Relaxed point defects in Si2GeCu6S9 (P1)

Each is one defect in a periodic cell, named by the atoms that it adds and removes. Nearby atoms may have rearranged, and its site needn't be the most stable one. Unless it was free, the lattice is the bulk crystal's, which may come from another functional.

One interstitial Si atom (Cu18Ge3S27Si7, charge +1, atomic moments summing to 0.8 μB), loosely relaxed in r2SCAN:
55
Lattice="3.2265 -1.8633 9.047 -9.5717 5.4749 -0.0609 -0.0514 -11.039 0.0456" pbc="T T T"
Cu -3.185 -9.208 0.041
Cu -0.045 -3.789 0.035
Cu -6.36 3.601 0.019
Cu -0.025 -7.363 0.083
S -3.173 -5.733 1.929
S -6.392 0.016 2.128
S 0.048 -11.062 2.185
S -6.433 -3.729 2.163
S -3.157 -1.743 2.173
S -3.143 1.746 2.234
S -0.089 -7.319 2.332
S -0.094 -3.744 2.284
S -6.457 3.615 2.275
Ge -8.539 -3.629 2.88
Cu -5.287 -1.799 2.905
Ge -5.214 1.891 2.898
Cu -5.292 -5.665 2.953
Ge -2.208 -3.709 2.976
Cu -1.984 -0.058 3.026
Cu -2.207 -7.468 3.091
Cu 1.045 -5.546 3.059
Cu 0.981 -1.97 3.126
Si -4.425 -3.721 3.902
S 1.089 -9.166 5.299
S -2.271 -7.364 5.343
S 1.122 -5.545 5.324
S -5.466 -1.791 5.347
S -2.019 -0.083 5.299
S -5.264 1.81 5.271
S -5.312 -5.669 5.379
S 0.986 -1.836 5.388
S -1.914 -3.602 5.571
Cu -1.075 -9.203 6.024
Si -4.263 -7.425 5.99
Si 2.05 -7.305 5.98
Cu 2.101 -11.081 6.123
Cu -0.997 -5.634 6.095
Cu 2.16 -3.667 6.125
Si -1.002 -1.767 6.082
Cu -4.131 -0.061 6.059
Cu -4.129 -3.644 6.19
S -4.332 -7.469 8.213
S 2.033 -7.451 8.177
S -1.065 -9.235 8.268
S -0.996 -5.647 8.345
S -1.089 -1.835 8.299
S -4.231 -0.109 8.317
S 2.185 -11.101 8.39
S -4.179 -3.627 8.428
S 2.247 -3.627 8.382
Si -0.09 -7.482 8.855
Cu -3.155 -5.642 8.945
Si -3.203 -1.829 8.946
Cu 0.065 -3.745 8.993
Si 3.18 -1.844 8.954

One interstitial Ge atom (Cu18Ge4S27Si6, charge +2), loosely relaxed in r2SCAN:
55
Lattice="3.2265 -1.8633 9.047 -9.5717 5.4749 -0.0609 -0.0514 -11.039 0.0456" pbc="T T T"
Cu -3.203 -1.842 0.011
Cu -6.37 3.614 0.035
Cu -0.091 -7.353 0.092
S -3.197 -5.569 2.135
S -6.473 -3.733 2.137
S -6.433 0.065 2.058
S 0.01 -11.042 2.194
S 0.009 -3.718 2.217
S -3.176 1.77 2.22
S -0.115 -7.301 2.337
S -3.182 -1.754 2.253
S -6.437 3.678 2.28
Cu -5.385 -1.79 2.667
Ge -8.567 -3.612 2.884
Ge -2.067 -3.622 2.867
Ge -5.249 1.913 2.885
Cu -2.036 -0.019 3.038
Cu -2.237 -7.441 3.093
Cu -5.404 -5.569 3.106
Cu 1.049 -5.545 3.079
Cu 1.006 -1.921 3.093
Ge -4.583 -3.514 4.22
S -5.613 -1.66 5.222
S 1.058 -9.182 5.313
S -1.858 -3.695 5.319
S -2.045 -0.086 5.305
S -5.317 1.765 5.258
S -2.305 -7.461 5.362
S 1.013 -5.545 5.356
S 0.987 -1.83 5.36
S -5.323 -5.75 5.452
Si -4.298 -7.526 6.015
Si 1.958 -7.301 5.987
Si -1.013 -1.788 5.993
Cu -4.172 -0.104 6.019
Cu -1.075 -9.243 6.138
Cu -1.116 -5.71 6.143
Cu 2.11 -3.688 6.128
Cu 2.08 -11.081 6.158
Cu -3.693 -4.393 6.399
S -4.361 -7.492 8.233
S 2.005 -7.42 8.205
S -1.135 -1.883 8.211
S -4.231 -0.062 8.265
S 2.147 -11.101 8.408
S -1.041 -9.168 8.393
S -1.032 -5.601 8.39
S -4.265 -3.581 8.376
S 2.196 -3.615 8.392
Cu -3.237 -5.588 8.872
Si -3.246 -1.805 8.882
Si -0.087 -7.398 8.96
Cu 3.19 -5.624 9.021
Si 3.149 -1.84 8.965
Cu 0.048 -0.083 9.022

One interstitial Ge atom (Cu18Ge4S27Si6, charge +1, atomic moments summing to 0.7 μB), relaxed in r2SCAN:
55
Lattice="3.2265 -1.8633 9.047 -9.5717 5.4749 -0.0609 -0.0514 -11.039 0.0456" pbc="T T T"
Cu -6.369 3.615 0.044
Cu -3.223 -9.203 0.06
Cu -0.099 -7.34 0.088
S -3.218 -5.673 1.987
S -6.445 0.067 2.099
S 0.011 -11.043 2.188
S -6.449 -3.713 2.151
S -0.079 -3.714 2.229
S -3.213 -1.733 2.166
S -3.18 1.758 2.248
S -0.111 -7.305 2.336
S -6.462 3.676 2.293
Cu -5.369 -1.767 2.832
Ge -2.191 -3.67 2.89
Ge -8.542 -3.613 2.867
Ge -5.257 1.921 2.888
Cu -5.351 -5.574 3.043
Cu -2.028 -0.064 3.021
Cu -2.236 -7.445 3.069
Cu 1.01 -5.517 3.068
Cu 0.966 -1.945 3.111
Ge -4.408 -3.584 4.199
S -5.572 -1.655 5.244
S 1.082 -9.166 5.29
S -2.305 -7.454 5.336
S 1.02 -5.529 5.341
S -2.052 -0.109 5.29
S -5.317 1.773 5.263
S -5.312 -5.74 5.436
S 0.976 -1.797 5.378
S -1.816 -3.651 5.51
Cu -1.066 -9.26 6.042
Si -4.293 -7.515 6.005
Si 1.997 -7.276 5.954
Cu -1.099 -5.731 6.129
Cu 2.104 -3.654 6.11
Si -1.014 -1.773 6.074
Cu -4.156 -0.074 6.05
Cu 2.094 -11.063 6.152
Cu -3.721 -4.347 6.44
S -4.363 -7.486 8.227
S 1.993 -7.425 8.166
S -1.074 -9.214 8.293
S -1.124 -1.83 8.283
S -4.241 -0.068 8.294
S 2.148 -11.097 8.411
S -1.042 -5.636 8.37
S -4.259 -3.574 8.435
S 2.203 -3.613 8.373
Si -0.115 -7.456 8.891
Cu -3.233 -5.595 8.899
Si -3.24 -1.797 8.926
Cu 3.165 -5.633 9.033
Cu 0.025 -3.729 8.986
Si 3.146 -1.841 8.965

S in place of one Cu atom (Cu17Ge3S28Si6, charge +1), loosely relaxed in r2SCAN:
54
Lattice="3.2265 -1.8633 9.047 -9.5717 5.4749 -0.0609 -0.0514 -11.039 0.0456" pbc="T T T"
Cu -6.429 -7.382 0.042
Cu -3.161 -1.811 0.022
Cu -9.551 1.776 -0.042
Cu -9.505 -1.856 0.133
S -5.919 0.001 1.896
S 0.038 -0.078 2.119
S -3.097 -9.161 2.244
S -3.203 -5.479 2.15
S -6.409 -3.783 2.216
S -0.04 -3.783 2.25
S -6.426 3.668 2.244
S -3.293 -1.81 2.275
S -0.061 -7.355 2.469
Ge -5.167 1.953 2.796
Ge -2.085 -3.543 2.863
Cu -2.082 -0.049 2.946
Cu -5.309 -5.615 3.034
Ge -8.465 -3.809 2.958
Cu 1.017 -1.995 3.049
Cu -2.213 -7.317 3.13
Cu -5.39 -2.018 3.115
S -8.174 -0.784 3.456
S -2.154 -3.619 5.248
S -2.076 -0.056 5.231
S -5.313 1.83 5.19
S -5.316 -5.582 5.313
S 0.954 -1.847 5.311
S 1.008 -9.232 5.392
S -2.348 -7.408 5.391
S -5.504 -1.87 5.373
S 0.924 -5.653 5.517
Si -4.378 -7.357 5.949
Si -1.077 -1.799 5.876
Cu 2.086 -3.732 6.034
Cu -4.221 -0.069 5.983
Cu -1.157 -9.228 6.146
Si 2.073 -7.435 6.078
Cu -1.245 -5.569 6.11
Cu -4.287 -3.695 6.115
Cu 2.114 -11.125 6.165
S -1.081 -1.863 8.078
S -4.355 -7.43 8.181
S 2.044 -7.405 8.291
S 2.214 -3.587 8.321
S -4.189 -0.058 8.258
S 2.22 -11.038 8.448
S -1.023 -9.131 8.403
S -1.008 -5.562 8.36
S -4.148 -3.585 8.378
Si -3.15 -1.784 8.854
Si 3.138 -12.867 8.987
Si -0.077 -7.356 8.984
Cu -3.17 -5.603 9.009
Cu 0.087 -0.088 8.981

Cu in place of one S atom (Cu19Ge3S26Si6, charge +1), loosely relaxed in r2SCAN:
54
Lattice="3.2265 -1.8633 9.047 -9.5717 5.4749 -0.0609 -0.0514 -11.039 0.0456" pbc="T T T"
Cu -3.137 -1.824 0.013
Cu -9.567 1.72 -0.034
Cu -6.377 3.594 -0.009
Cu -0.079 -7.398 0.156
Cu -5.948 -3.736 2.041
S -6.391 0.01 2.129
S 0.024 -10.977 2.171
S -3.14 -5.542 2.159
S -3.174 1.775 2.22
S -6.502 -7.336 2.286
S 0.009 -3.716 2.275
S -3.282 -1.883 2.271
S -0.051 -7.389 2.387
Ge -8.197 -3.6 2.772
Ge -5.26 1.934 2.884
Ge -2.06 -3.6 2.966
Cu -2.114 -0.073 3.016
Cu -2.206 -7.432 3.097
Cu -5.076 -5.864 3.118
Cu 1.053 -5.588 3.08
Cu 0.984 -1.849 3.073
Cu -5.261 -1.624 3.21
S -5.31 1.82 5.248
S 1.053 -9.176 5.271
S -5.312 -5.625 5.331
S -2.123 -3.667 5.327
S -2.093 -0.086 5.292
S -2.294 -7.394 5.385
S 1.084 -5.579 5.371
S -5.505 -1.987 5.362
S 0.927 -1.868 5.356
Si -4.318 -7.391 5.96
Si 2.019 -7.369 5.989
Si -1.084 -1.815 5.952
Cu -4.265 -0.17 5.978
Cu 2.081 -11.081 6.073
Cu -1.097 -9.243 6.092
Cu -1.066 -5.607 6.134
Cu 2.118 -3.684 6.128
Cu -4.26 -3.777 6.167
S -4.37 -7.478 8.203
S 2.03 -7.426 8.235
S -1.125 -1.903 8.2
S 2.158 -11.106 8.349
S -4.206 -0.125 8.275
S -1.03 -9.158 8.37
S -1.017 -5.59 8.437
S -4.238 -3.633 8.429
S 2.241 -3.62 8.394
Cu -3.204 -5.594 8.632
Si -3.213 -1.858 8.935
Si -0.052 -7.409 8.955
Si 3.152 -1.823 8.992
Cu 0.07 -0.086 9.016

Cu in place of one S atom (Cu19Ge3S26Si6, charge -1), loosely relaxed in r2SCAN:
54
Lattice="3.2265 -1.8633 9.047 -9.5717 5.4749 -0.0609 -0.0514 -11.039 0.0456" pbc="T T T"
Cu -6.344 -3.811 -0.006
Cu -0.014 -3.726 0.04
Cu -3.189 -1.819 0.049
Cu -6.357 3.625 -0.004
Cu -3.149 -9.107 0.091
S -3.213 -5.656 1.988
S -6.351 -0.006 2.139
S 0.015 -11.061 2.168
S -6.355 -3.749 2.241
S -0.02 -7.33 2.284
S -0.127 -3.755 2.277
S -3.219 -1.938 2.285
S -3.132 1.708 2.277
S -6.467 3.63 2.256
Ge -8.461 -3.652 2.848
Cu -8.489 -0.039 2.948
Ge -5.231 1.908 2.87
Cu -2.159 -7.462 2.974
Cu -5.306 -5.64 2.951
Cu -5.331 -1.897 3.025
Cu -2.045 -0.186 3.031
Cu 0.981 -1.995 3.132
Ge -2.237 -3.81 3.158
S -5.281 -5.595 5.249
S 1.076 -9.126 5.292
S -2.309 -7.371 5.265
S 1.125 -5.514 5.308
S -5.444 -1.828 5.306
S -2.001 -0.103 5.31
S -5.268 1.854 5.26
S 0.927 -1.805 5.393
Cu -2.241 -3.792 5.457
Si -4.313 -7.338 5.946
Si -7.472 -1.806 5.889
Cu -1.107 -9.185 6.026
Cu -7.46 -5.581 6.021
Cu -4.138 -0.046 6.008
Cu -0.913 -5.916 6.118
Cu 2.147 -3.59 6.098
Si -1.128 -1.959 6.072
Cu -4.673 -3.708 6.267
S -4.339 -7.427 8.18
S 2.058 -7.405 8.173
S -1.033 -9.146 8.292
S -0.981 -5.578 8.321
S -4.207 -0.105 8.299
S 2.203 -11.068 8.363
S -4.038 -3.623 8.369
S 2.222 -3.588 8.374
S -1.043 -1.754 8.356
Si -0.057 -7.393 8.907
Si 3.123 -12.859 9.001
Cu -6.241 -3.743 8.995
Si -3.133 -1.794 8.961

Cu in place of one S atom (Cu19Ge3S26Si6, charge -3), loosely relaxed in r2SCAN:
54
Lattice="3.2265 -1.8633 9.047 -9.5717 5.4749 -0.0609 -0.0514 -11.039 0.0456" pbc="T T T"
Cu -6.394 -3.844 0.028
Cu -3.178 -1.844 0.031
Cu -6.378 3.644 0.006
Cu -3.122 -9.109 0.084
Cu -0.001 -3.59 0.097
S -0.054 -0.3 1.819
S -3.214 -5.646 2.045
S -6.356 -0.036 2.11
S 0.042 -7.467 2.28
S -6.483 -3.778 2.254
S -0.127 -3.812 2.329
S -3.273 -1.95 2.281
S -3.078 1.734 2.277
S -6.449 3.637 2.266
Ge -5.2 1.897 2.81
Cu -5.326 -5.583 2.914
Cu -8.481 -0.153 2.911
Cu -2.07 -7.435 2.957
Cu -5.415 -1.96 3.032
Cu -2.064 -0.193 3.009
Cu 0.991 -2.027 3.066
Ge 0.915 -9.489 3.198
Ge -2.244 -3.779 3.18
S -5.276 -5.586 5.211
S -5.249 1.874 5.202
S -2.291 -7.33 5.253
S 1.134 -5.513 5.291
S -5.435 -1.749 5.34
S 0.946 -1.701 5.322
S -1.951 -0.015 5.296
Cu -2.239 -3.719 5.479
S 1.165 -8.938 5.717
Cu -7.439 1.929 5.835
Si -4.301 -7.321 5.914
Cu -7.413 -5.505 6.012
Si -1.091 -1.886 6.034
Cu -4.093 -0.002 6.008
Cu -1.103 -9.092 6.096
Cu -0.897 -5.871 6.124
Si 2.141 -7.184 6.155
Cu -4.685 -3.684 6.21
S -4.373 -7.449 8.119
S 2.151 -3.69 8.135
S 2.213 -11.112 8.336
S -1.013 -5.605 8.336
S -4.016 -3.634 8.305
S -1.033 -1.743 8.349
S -4.196 -0.096 8.307
S -1.031 -9.119 8.377
S 2.127 -7.3 8.374
Si 3.089 -1.949 8.824
Si -3.13 -1.809 8.946
Si -0.024 -7.371 8.969
Cu -6.196 -3.8 9.013

Cu in place of one Si atom (Cu19Ge3S27Si5, charge -3), loosely relaxed in r2SCAN:
54
Lattice="3.2265 -1.8633 9.047 -9.5717 5.4749 -0.0609 -0.0514 -11.039 0.0456" pbc="T T T"
Cu -3.14 -1.888 0.046
Cu -6.387 3.647 -0.006
S -3.174 -5.544 2.104
S -6.325 -0.036 2.111
S -6.416 -3.775 2.24
S -3.165 1.748 2.196
S 0.001 -11.04 2.294
S -0.046 -7.365 2.294
S 0.015 -3.727 2.273
S -3.242 -1.837 2.317
S -6.435 3.642 2.263
Ge -8.542 -3.73 2.899
Ge -2.075 -3.614 2.922
Cu -8.459 -0.117 2.939
Ge -5.231 1.902 2.92
Cu -2.183 -7.451 3.024
Cu -5.295 -5.627 3.018
Cu -5.374 -1.961 3.068
Cu 1.013 -1.881 3.136
Cu -2.058 -0.065 3.068
S -2.244 -7.394 5.286
S -5.234 -5.622 5.298
S 1.131 -5.585 5.286
S -2.083 -3.647 5.343
S -5.282 1.863 5.288
S 1.091 -9.158 5.351
S -5.459 -1.884 5.35
S 0.963 -1.875 5.412
S -2.062 -0.078 5.365
Si -4.231 -7.351 6.048
Si 2.08 -7.328 5.991
Cu -7.407 -5.609 6.038
Cu -1.015 -5.614 6.047
Si -1.042 -1.821 6.001
Cu -4.24 -0.073 6.045
Cu -1.073 -9.193 6.129
Cu -4.252 -3.719 6.107
Cu 2.14 -3.737 6.191
S -4.283 -7.457 8.145
S 2.023 -7.396 8.216
S -1.108 -1.903 8.238
S 2.105 -11.014 8.311
S -1.028 -5.595 8.324
S -4.201 -0.113 8.336
S -1.038 -9.127 8.401
S 2.186 -3.702 8.389
S -4.193 -3.64 8.382
Si -0.065 -7.355 8.933
Si -3.216 -1.871 8.93
Cu 0.033 -11.103 9.036
Cu -3.18 -5.651 9.014
Cu 3.142 -12.852 9.067
Cu 3.18 -9.248 9.074
Cu 3.191 -5.581 9.05

Cu in place of one Si atom (Cu19Ge3S27Si5, charge -2, atomic moments summing to 0.9 μB), loosely relaxed in r2SCAN:
54
Lattice="3.2265 -1.8633 9.047 -9.5717 5.4749 -0.0609 -0.0514 -11.039 0.0456" pbc="T T T"
Cu -6.419 -7.389 0.036
Cu -3.142 -1.885 0.045
S -3.164 -5.532 2.136
S -6.331 -0.039 2.118
S -6.409 -3.772 2.241
S -3.173 1.752 2.205
S 0 -11.042 2.333
S -0.05 -7.384 2.283
S 0.012 -3.734 2.269
S -3.237 -1.826 2.321
S -6.429 3.649 2.262
Ge -8.524 -3.728 2.9
Ge -2.074 -3.601 2.918
Cu -8.469 -0.137 2.945
Ge -5.241 1.903 2.913
Cu -2.181 -7.456 3.031
Cu -5.294 -5.623 3.025
Cu -5.37 -1.961 3.07
Cu 1.021 -1.9 3.134
Cu -2.067 -0.055 3.082
S 1.083 -9.157 5.343
S -2.246 -7.395 5.29
S -5.259 -5.625 5.306
S 1.126 -5.593 5.287
S -2.094 -3.657 5.313
S -5.449 -1.888 5.349
S -5.281 1.861 5.274
S 0.954 -1.879 5.405
S -2.069 -0.072 5.37
Si -4.236 -7.35 6.031
Si 2.095 -7.331 5.978
Cu -1.021 -5.618 6.042
Si -1.057 -1.819 5.983
Cu -1.08 -9.19 6.138
Cu -7.443 -5.607 6.061
Cu -4.255 -3.729 6.103
Cu -4.245 -0.071 6.05
Cu 2.123 -3.743 6.165
S -4.237 -7.439 8.142
S 2.048 -7.397 8.223
S -1.127 -1.914 8.224
S 2.091 -11.081 8.331
S -1.006 -5.594 8.321
S -4.203 -0.099 8.337
S -1.013 -9.126 8.412
S 2.173 -3.655 8.36
S -4.189 -3.634 8.375
Si -3.225 -1.861 8.94
Cu 3.16 -9.277 9.05
Cu -6.369 -7.39 9.017
Si -0.053 -7.348 8.956
Cu -3.154 -5.621 9.019
Cu 3.172 -5.546 9.041
Cu 0.062 -0.073 8.989

Cu in place of one Ge atom (Cu19Ge2S27Si6, charge -3), loosely relaxed in r2SCAN:
54
Lattice="3.2265 -1.8633 9.047 -9.5717 5.4749 -0.0609 -0.0514 -11.039 0.0456" pbc="T T T"
Si -0.07 0.003 0.018
Cu -9.57 1.75 -0.043
Cu -3.145 1.761 0.008
Cu -6.374 3.634 0.046
Cu -0.039 -7.397 0.098
Cu -6.356 -3.772 0.054
Cu -3.185 -1.877 0.054
S -3.155 -5.509 2.129
S -6.387 -0.127 2.079
S 0.028 -11.021 2.164
S -3.182 -9.224 2.315
S -0.127 -7.36 2.312
S -6.398 -3.847 2.261
S 0.035 -3.72 2.275
S -3.252 -1.813 2.31
S -6.457 -7.378 2.354
Cu -8.506 -3.635 2.945
Ge -2.064 -3.581 2.87
Cu -8.486 -0.176 2.915
Ge -5.257 1.843 2.866
Cu -5.257 -5.601 2.992
Cu -5.4 -2.036 3.032
Cu -2.034 -0.052 2.987
Cu -2.172 -7.385 3.131
Cu 1.008 -1.856 3.054
S -5.259 -5.612 5.304
S 1.14 -5.586 5.292
S -2.101 -3.651 5.282
S -5.475 -1.863 5.321
S -2.042 -0.06 5.305
S -5.257 1.854 5.287
S 1.084 -9.154 5.354
S -2.285 -7.393 5.403
S 0.945 -1.847 5.355
Si -1.068 -1.814 5.946
Si -4.3 -7.352 6.014
Si 2.051 -7.391 5.97
Cu -7.418 -5.598 6.021
Cu -1.014 -5.586 6.029
Cu -4.209 -0.1 6.021
Cu -4.272 -3.682 6.068
Cu 2.135 -3.693 6.096
Cu -1.048 -9.211 6.158
S -4.354 -7.43 8.238
S 2.057 -7.394 8.232
S -1.139 -1.901 8.194
S -0.997 -5.603 8.311
S -4.2 -3.677 8.334
S -4.175 -0.112 8.31
S 2.167 -11.149 8.358
S -1.008 -9.132 8.436
S 2.212 -3.623 8.361
Si -3.258 -1.914 8.938
Si -0.024 -7.352 8.97

Cu in place of one Ge atom (Cu19Ge2S27Si6, charge -2, atomic moments summing to 0.9 μB), loosely relaxed in r2SCAN:
54
Lattice="3.2265 -1.8633 9.047 -9.5717 5.4749 -0.0609 -0.0514 -11.039 0.0456" pbc="T T T"
Cu -6.359 -3.756 0.044
Cu -3.142 1.758 -0.012
Cu -6.373 3.638 0.039
Cu -0.028 -7.378 0.088
Cu -3.174 -1.887 0.052
S -6.347 -0.069 2.106
S -0.011 -11.057 2.157
S -3.167 -5.527 2.159
S -6.459 -3.787 2.245
S -3.147 1.796 2.248
S -6.465 -7.355 2.344
S -0.049 -7.361 2.298
S 0.027 -3.732 2.27
S -3.249 -1.833 2.311
Ge -2.061 -3.589 2.902
Cu -8.475 -0.146 2.923
Ge -5.251 1.886 2.869
Cu -5.284 -5.533 2.994
Cu -5.397 -2.022 3.02
Cu -2.063 -0.056 3.01
Cu 1.013 -9.171 3.071
Cu -2.128 -7.4 3.062
Cu 1.001 -1.87 3.055
S -5.261 -5.606 5.306
S 1.131 -5.595 5.303
S -2.096 -3.656 5.294
S -5.47 -1.876 5.321
S -2.048 -0.066 5.312
S -5.272 1.849 5.262
S 1.082 -9.169 5.399
S -2.283 -7.402 5.367
S 0.946 -1.857 5.352
Si -4.297 -7.354 5.99
Si 2.062 -7.386 5.975
Cu -7.414 -5.623 6.032
Cu -1.02 -5.602 6.034
Si -1.064 -1.814 5.951
Cu -4.218 -0.102 6.017
Cu -4.264 -3.684 6.083
Cu 2.133 -3.7 6.092
Cu -1.068 -9.213 6.163
S -4.354 -7.438 8.216
S 2.062 -7.395 8.238
S -1.126 -1.91 8.199
S -1 -5.615 8.32
S -4.173 -0.104 8.307
S 2.175 -11.141 8.366
S -1.007 -9.141 8.438
S -4.18 -3.656 8.35
S 2.215 -3.631 8.353
Si -3.233 -1.885 8.939
Si -0.025 -7.367 8.965
Si 3.154 -1.864 9.042
Cu -6.339 -0.109 9

Si in place of one S atom (Cu18Ge3S26Si7, charge -2), loosely relaxed in r2SCAN:
54
Lattice="3.2265 -1.8633 9.047 -9.5717 5.4749 -0.0609 -0.0514 -11.039 0.0456" pbc="T T T"
Cu -9.502 1.742 -0.032
Cu -3.173 1.746 0.04
Cu -0.017 -7.389 0.086
Cu -3.174 -1.901 0.06
Cu -6.364 3.6 0.246
Si -6.405 -4.165 1.962
S -6.23 -0.416 2.03
S -2.919 -5.527 2.127
S -0.249 0.077 2.102
S -0.138 -7.341 2.345
S -6.584 -6.403 2.286
S 0.255 -3.64 2.293
S -3.199 -1.924 2.321
S -3.374 1.748 2.269
Ge -5.62 2.021 2.679
Ge -8.499 -3.654 2.784
Ge -1.859 -3.58 2.884
Cu -8.338 -0.157 2.91
Cu 0.974 -1.604 3.034
Cu -2.281 -7.561 3.131
Cu -5.211 -2.639 3.144
Cu -2.339 -0.052 3.145
Cu -4.826 -5.227 3.252
S 1.141 -5.584 5.287
S -2.036 -3.67 5.263
S 0.948 -1.854 5.333
S -5.459 -1.85 5.302
S -5.274 1.809 5.275
S 1.026 -9.138 5.407
S -2.318 -7.411 5.398
S -5.281 -5.634 5.396
S -2.051 -0.062 5.379
Cu -4.206 -3.674 5.93
Si -4.36 -7.449 5.978
Si 2.086 -7.349 5.969
Cu -1.013 -5.631 6.018
Si -1.051 -1.824 5.974
Cu 2.1 -11.076 6.064
Cu 2.148 -3.686 6.101
Cu -4.227 -0.095 6.107
Cu -1.113 -9.188 6.228
S -4.408 -7.503 8.165
S 2.083 -7.377 8.224
S -4.228 -3.667 8.202
S -1.107 -1.951 8.191
S 2.121 -11.108 8.344
S -0.989 -5.611 8.297
S 2.21 -3.645 8.373
S -4.08 -0.128 8.414
S -1.01 -9.126 8.498
Cu -3.226 -5.615 8.834
Si -0.008 -7.351 8.968
Si -3.21 -1.998 8.983
Si 3.112 -1.836 8.963

Si in place of one S atom (Cu18Ge3S26Si7, charge -1, atomic moments summing to 0.7 μB), loosely relaxed in r2SCAN:
54
Lattice="3.2265 -1.8633 9.047 -9.5717 5.4749 -0.0609 -0.0514 -11.039 0.0456" pbc="T T T"
Cu -3.181 1.743 0.043
Cu -0.024 -7.403 0.093
Cu -3.161 -1.899 0.057
Cu -6.334 3.615 0.194
Si -6.419 -4.151 1.998
S -2.91 -5.519 2.122
S -6.229 -0.37 2.062
S -0.267 0.073 2.11
S -6.616 -6.349 2.222
S -0.162 -7.317 2.347
S 0.243 -3.637 2.273
S -3.196 -1.929 2.316
S -3.357 1.744 2.274
Ge -5.578 2.017 2.729
Ge -8.577 -3.644 2.78
Ge -1.858 -3.579 2.897
Cu -8.352 -0.143 2.909
Cu 0.979 -1.61 3.029
Cu -2.298 -7.548 3.14
Cu -5.21 -2.607 3.132
Cu -4.814 -5.291 3.24
Cu -2.343 -0.06 3.154
S 1.031 -9.16 5.329
S 1.132 -5.591 5.286
S -2.049 -3.671 5.274
S -5.448 -1.889 5.299
S 0.947 -1.863 5.325
S -5.269 1.803 5.305
S -2.313 -7.406 5.408
S -5.291 -5.634 5.387
S -2.054 -0.068 5.383
Si -7.484 -1.884 5.88
Si -4.355 -7.44 5.976
Cu -1.012 -5.63 6.033
Cu -4.21 -3.708 5.997
Si -1.051 -1.828 5.975
Cu 2.087 -11.08 6.061
Cu 2.137 -3.693 6.095
Cu -4.228 -0.112 6.109
Cu -1.091 -9.196 6.209
S -4.418 -7.474 8.185
S 2.088 -7.399 8.197
S -1.103 -1.954 8.196
S 2.108 -11.101 8.337
S -0.966 -5.612 8.317
S -4.22 -3.661 8.271
S 2.218 -3.645 8.368
S -4.081 -0.121 8.415
S -0.994 -9.133 8.477
Cu -3.174 -5.608 8.807
Si 0.013 -7.369 8.964
Si -3.191 -1.968 9.006
Si 3.089 -1.829 8.962
Cu -6.276 -0.13 8.994

Si in place of one Cu atom (Cu17Ge3S27Si7, charge +3), loosely relaxed in r2SCAN:
54
Lattice="3.2265 -1.8633 9.047 -9.5717 5.4749 -0.0609 -0.0514 -11.039 0.0456" pbc="T T T"
Cu -9.59 -1.867 0.009
Cu -3.204 -1.867 0.042
Cu -6.357 3.631 0.005
S -3.179 -5.569 2.112
S 0.001 -11.056 2.2
S -6.319 -3.766 2.208
S -6.459 -0.038 2.192
S -3.185 1.721 2.216
S 0.043 -3.804 2.298
S -3.241 -1.847 2.284
S -6.433 3.674 2.252
S -0.027 -7.296 2.357
Ge -8.367 -3.75 2.939
Cu -5.279 -5.63 3.033
Ge -2.206 -3.667 2.986
Cu -2.059 -0.108 3.02
Ge -5.215 2.011 2.998
Cu -2.228 -7.468 3.084
Si 1.039 -5.573 3.059
Cu -5.384 -1.926 3.08
Cu 1.05 -1.916 3.125
S 1.116 -5.556 5.236
S 1.061 -9.208 5.342
S -5.288 -5.593 5.315
S -2.117 -3.676 5.318
S -5.42 -1.871 5.339
S -2.052 -0.061 5.29
S -5.271 1.86 5.314
S -2.277 -7.407 5.357
S 0.938 -1.855 5.383
Si -7.422 -1.941 5.903
Si -4.289 -7.321 5.992
Cu -1.05 -5.596 6.009
Si -1.087 -1.806 5.96
Cu -4.187 -0.068 6.017
Cu -1.09 -9.221 6.134
Cu -7.431 -5.642 6.084
Cu -4.262 -3.718 6.102
Cu 2.139 -3.642 6.134
S -4.334 -7.442 8.217
S 2.031 -7.381 8.177
S -1.142 -1.906 8.208
S -0.993 -5.585 8.278
S -4.19 -0.087 8.291
S 2.169 -11.096 8.42
S -1.017 -9.164 8.391
S -4.201 -3.675 8.363
S 2.215 -3.63 8.415
Si -3.265 -1.879 8.83
Si -0.08 -7.372 8.912
Si 3.142 -12.877 9.003
Cu -3.127 -5.642 9.011
Cu -6.317 -0.12 8.998
Cu 0.062 -0.093 9.014

Ge in place of one S atom (Cu18Ge4S26Si6, charge -2), loosely relaxed in r2SCAN:
54
Lattice="3.2265 -1.8633 9.047 -9.5717 5.4749 -0.0609 -0.0514 -11.039 0.0456" pbc="T T T"
Cu -3.158 1.777 -0.009
Cu -6.363 3.627 0.009
Cu -0.031 -7.353 0.115
S -3.153 -5.551 2.124
S -6.349 -0.023 2.106
S 0.008 -11.056 2.172
S -6.371 -3.768 2.238
S -0.029 -3.742 2.189
S -3.229 -1.858 2.204
S -3.15 1.765 2.241
S -6.431 3.652 2.264
S -0.077 -7.335 2.376
Ge -8.469 -3.646 2.882
Ge -5.245 1.888 2.871
Cu -5.279 -5.629 3.034
Cu -5.325 -1.932 3.034
Cu -8.478 -0.056 2.976
Cu -2.071 -0.121 3.013
Cu -2.218 -7.429 3.116
Ge -2.086 -3.607 3.107
Cu 0.999 -1.971 3.102
S 1.098 -9.142 5.325
S -5.312 -5.623 5.322
S 1.139 -5.552 5.326
S -5.454 -1.873 5.316
S -1.995 -0.022 5.277
S -5.293 1.827 5.251
S -2.308 -7.472 5.385
S 0.957 -1.78 5.354
Ge -2.229 -3.878 5.458
Si -1.131 -1.9 5.869
Si -7.458 -1.811 5.905
Si -4.317 -7.366 5.953
Cu -0.975 -5.718 6.037
Cu -7.446 -5.599 6.044
Cu -4.153 -0.086 5.956
Cu -1.027 -9.223 6.144
Cu 2.112 -3.612 6.07
Cu -4.403 -3.678 6.165
S -4.353 -7.439 8.199
S 2.052 -7.404 8.207
S -1.117 -1.86 8.202
S -0.992 -5.643 8.307
S 2.218 -3.59 8.348
S -4.167 -0.101 8.254
S 2.172 -11.089 8.385
S -0.998 -9.151 8.396
S -4.198 -3.626 8.443
Si -3.186 -1.85 8.92
Cu -6.326 -0.113 8.939
Si 3.121 -12.868 9.002
Si -0.042 -7.378 9.002
Cu -3.139 -5.633 9.02
Cu 0.016 -3.722 9.007
